Computed properties of Sr2CaNBi (P4/mmm)

This crystal was modelled from Sr2CaNAs (Imma; itself a constructed crystal) by replacing As by Bi.

How was it computed?
The geometry is from PBEsol (VASP, 520 eV cutoff) under symmetry constraints. Single-point runs followed with the hybrid HSE06 (VASP). Values from the machine-learned potential SevenNet-0+D3(BJ) and r2SCAN (VASP) follow a separate relaxation.

Computing times, on virtual CPUs of a shared Intel Xeon server
Method | k-points | One run
PBEsol (VASP) | 5×5×5 | 2.7 min on 2 CPUs
r2SCAN (VASP) | 5×5×5 | 2.7 min on 4 CPUs
HSE06 (VASP) | 3×3×3 | 5.3 min on 16 CPUs
HSEsol (VASP) | 3×3×3 | 7.5 min on 16 CPUs
SevenNet-0+D3(BJ) | n/a | under 1 s on 1 CPU
One run is the wall time to compute the 10-atom cell from scratch, at fixed geometry with those k-points, plus any analysis of its bands, orbitals and charges, which differs between methods. Semilocal runs correct the energies, forces and stresses of HSE06 (VASP) and HSEsol (VASP) for a coarse k-mesh, and a single run's time leaves them out.

Spin-orbit coupling is left out of the properties listed below, though the crystal holds Bi. The HSE06 k-mesh is coarse, which can put its gap about 0.1 eV off.

What does the calculation predict?
Property | PBEsol | HSE06 | SevenNet-0+D3(BJ) | r2SCAN
Band gap (eV) | 0.00 | 0.61 | n/a | 0.39
Formation energy (eV/atom) | −0.996 | n/a | −0.993 | −1.117
Volume per atom (Å³) | 26.17 | n/a | 26.36 | 26.94
Bulk modulus (GPa) | 51 | n/a | 45 | n/a
Harmonic-mean electron mass (m_e) | n/a | 0.120 | n/a | 0.115
Harmonic-mean hole mass (m_e) | n/a | 0.16 | n/a | 0.16
Shear modulus (GPa) | 42 | n/a | 26 | n/a
Debye temperature from elasticity (K) | 304 | n/a | 241 | n/a

It has no band gap in PBEsol.

What is known of its stability?
At 0 K, PBEsol finds no imaginary vibration at the zone centre.

Where are the atoms?
Tetragonal, P4/mmm (No. 123), with a = 5.178 Å, c = 4.879 Å
N 1a (0, 0, 0)
Ca 1b (0, 0, 1/2)
Bi 1d (1/2, 1/2, 1/2)
Sr 2f (0, 1/2, 0)